Relaxed surfaces of Th2Ir2Si (C2/c)

Miller indices refer to the conventional cell with roughly a = 9.9 Å, b = 5.7 Å, c = 7.8 Å, beta = 104.0°. A slab's termination, or an adsorbate's site, needn't be the most stable one. Unless it was free, the lattice is the bulk crystal's, which may come from another functional.

A (11-1) slab (8 Ir, 4 Si and 8 Th atoms), relaxed in r2SCAN:
20
Lattice="5.7245 0 0 1.2614 8.488 0 0 0 23.3318" pbc="T T F"
Th 3.445 2.202 8.133
Si 3.405 5.538 8.098
Ir 3.282 7.883 8.532
Th 6.314 6.783 8.756
Ir 1.972 4.154 9.505
Ir 4.93 4.194 9.49
Th 0.677 1.43 10.103
Ir 3.635 0.59 10.494
Th 3.541 6.396 11.124
Si 3.531 3.036 11.195
Si 6.475 7.678 12.137
Th 0.741 4.318 12.208
Ir 5.11 1.635 12.838
Th 2.343 0.795 13.229
Ir 5.076 6.52 13.842
Ir 2.31 6.56 13.827
Th 3.693 3.931 14.576
Ir 1 2.83 14.8
Th 5.3 0.023 15.199
Si 0.877 5.176 15.234

A (11-1) slab with C added as an adsorbate (1 C, 16 Ir, 8 Si and 16 Th atoms), relaxed in r2SCAN with the first 20 atoms held:
41
Lattice="-4.4631 8.488 0 -6.9859 -8.488 0 0 0 23.3318" pbc="T T F"
Si -9.306 -2.95 6.848
Si -3.581 -2.95 6.848
Th -8.004 2.202 6.883
Th -2.279 2.202 6.883
Ir -9.429 -0.605 7.282
Ir -3.704 -0.605 7.282
Th -6.397 -1.705 7.506
Th -5.135 6.783 7.506
Ir -7.78 -4.294 8.24
Ir -6.519 4.194 8.24
Ir -5.014 -4.334 8.255
Ir -3.752 4.154 8.255
Th -6.308 -7.058 8.853
Th -5.047 1.43 8.853
Ir -7.814 0.59 9.244
Ir -2.089 0.59 9.244
Th -9.17 -2.092 9.874
Th -3.445 -2.092 9.874
Si -7.917 3.036 9.945
Si -2.193 3.036 9.945
Si -6.27 -0.799 10.895
Si -5.062 7.707 10.91
Th -6.272 -4.165 10.958
Th -5.002 4.33 10.958
Ir -7.541 -6.869 11.472
Ir -6.411 1.6 11.544
Th -9.199 0.847 11.99
Th -3.326 0.821 12.223
Ir -3.498 6.582 12.504
Ir -7.685 -1.959 12.573
Ir -4.74 -1.927 12.585
Ir -1.972 -1.944 12.582
Th -7.794 3.952 13.339
C -1.342 1.747 13.432
Ir -6.358 -5.677 13.521
Ir -5.058 2.871 13.521
Th -2.148 4.041 13.589
Th -6.286 0.009 13.946
Si -6.148 -3.35 13.969
Si -4.95 5.196 14.023
Th -0.365 -0.178 14.253

A (11-1) slab with C added as an adsorbate (1 C, 16 Ir, 8 Si and 16 Th atoms), relaxed in r2SCAN with the first 20 atoms held:
41
Lattice="-4.4631 8.488 0 -6.9859 -8.488 0 0 0 23.3318" pbc="T T F"
Si -9.306 -2.95 6.848
Si -3.581 -2.95 6.848
Th -8.004 2.202 6.883
Th -2.279 2.202 6.883
Ir -9.429 -0.605 7.282
Ir -3.704 -0.605 7.282
Th -6.397 -1.705 7.506
Th -5.135 6.783 7.506
Ir -7.78 -4.294 8.24
Ir -6.519 4.194 8.24
Ir -5.014 -4.334 8.255
Ir -3.752 4.154 8.255
Th -6.308 -7.058 8.853
Th -5.047 1.43 8.853
Ir -7.814 0.59 9.244
Ir -2.089 0.59 9.244
Th -9.17 -2.092 9.874
Th -3.445 -2.092 9.874
Si -7.917 3.036 9.945
Si -2.193 3.036 9.945
Th -6.368 -4.129 10.985
Si -6.401 -0.634 11.036
Th -5.037 4.313 11.026
Si -5.031 7.71 10.963
Ir -7.61 -6.866 11.482
Th -3.51 0.846 11.734
Ir -6.708 1.785 11.706
Th -9.262 0.662 12.326
Ir -7.747 -2.009 12.535
Ir -4.828 -1.885 12.52
Ir -2.06 -1.94 12.542
Ir -3.551 6.446 12.516
Ir -6.319 -5.623 13.528
Th -7.851 3.98 13.469
Ir -4.866 2.894 13.616
Th -2.134 3.838 13.612
Si -6.222 -3.265 13.972
Si -5.043 5.248 14.008
Th -5.584 0.159 14.149
Th -1.179 0.235 14.076
C -3.26 1.439 14.082

A (11-1) slab with O added as an adsorbate (16 Ir, 1 O, 8 Si and 16 Th atoms), relaxed in r2SCAN with the first 20 atoms held:
41
Lattice="-4.4631 8.488 0 -6.9859 -8.488 0 0 0 23.3318" pbc="T T F"
Si -9.306 -2.95 6.848
Si -3.581 -2.95 6.848
Th -8.004 2.202 6.883
Th -2.279 2.202 6.883
Ir -9.429 -0.605 7.282
Ir -3.704 -0.605 7.282
Th -6.397 -1.705 7.506
Th -5.135 6.783 7.506
Ir -7.78 -4.294 8.24
Ir -6.519 4.194 8.24
Ir -5.014 -4.334 8.255
Ir -3.752 4.154 8.255
Th -6.308 -7.058 8.853
Th -5.047 1.43 8.853
Ir -7.814 0.59 9.244
Ir -2.089 0.59 9.244
Th -9.17 -2.092 9.874
Th -3.445 -2.092 9.874
Si -7.917 3.036 9.945
Si -2.193 3.036 9.945
Si -4.994 7.646 10.873
Th -6.268 -4.118 10.974
Si -6.268 -0.75 10.953
Th -4.988 4.363 10.954
Ir -6.318 1.72 11.423
Ir -7.623 -6.961 11.543
Th -3.424 0.82 11.944
Th -9.122 0.782 12.195
Ir -4.686 -1.921 12.517
Ir -1.961 -1.99 12.566
Ir -10.433 -1.907 12.61
Ir -7.651 -1.916 12.615
Th -9.051 -4.496 13.363
Ir -6.378 -5.53 13.466
Ir -4.745 2.85 13.512
Th -7.725 3.756 13.522
Si -6.067 -3.236 14.008
Th -0.618 -0.023 13.96
Si -4.919 5.19 14.004
Th -6.155 0.135 14.062
O -7.886 1.47 14.137

A (11-1) slab (16 Ir, 8 Si and 16 Th atoms), relaxed in r2SCAN with the first 20 atoms held:
40
Lattice="-4.4631 8.488 0 -6.9859 -8.488 0 0 0 23.3318" pbc="T T F"
Si -9.306 -2.95 6.848
Si -3.581 -2.95 6.848
Th -8.004 2.202 6.883
Th -2.279 2.202 6.883
Ir -9.429 -0.605 7.282
Ir -3.704 -0.605 7.282
Th -6.397 -1.705 7.506
Th -5.135 6.783 7.506
Ir -7.78 -4.294 8.24
Ir -6.519 4.194 8.24
Ir -5.014 -4.334 8.255
Ir -3.752 4.154 8.255
Th -6.308 -7.058 8.853
Th -5.047 1.43 8.853
Ir -7.814 0.59 9.244
Ir -2.089 0.59 9.244
Th -9.17 -2.092 9.874
Th -3.445 -2.092 9.874
Si -7.917 3.036 9.945
Si -2.193 3.036 9.945
Si -6.241 -0.803 10.894
Si -4.981 7.685 10.891
Th -6.252 -4.17 10.956
Th -4.99 4.318 10.958
Ir -7.616 -6.84 11.591
Ir -6.352 1.642 11.592
Th -9.118 0.798 11.977
Th -3.396 0.801 11.979
Ir -7.642 -1.965 12.595
Ir -1.92 -1.963 12.591
Ir -10.413 -1.93 12.575
Ir -4.688 -1.934 12.577
Th -9.025 -4.552 13.336
Th -7.76 3.933 13.339
Ir -5.987 -5.669 13.555
Ir -4.733 2.829 13.557
Si -6.118 -3.321 13.977
Th -6.152 0.024 13.951
Th -0.431 0.025 13.95
Si -4.857 5.174 13.98
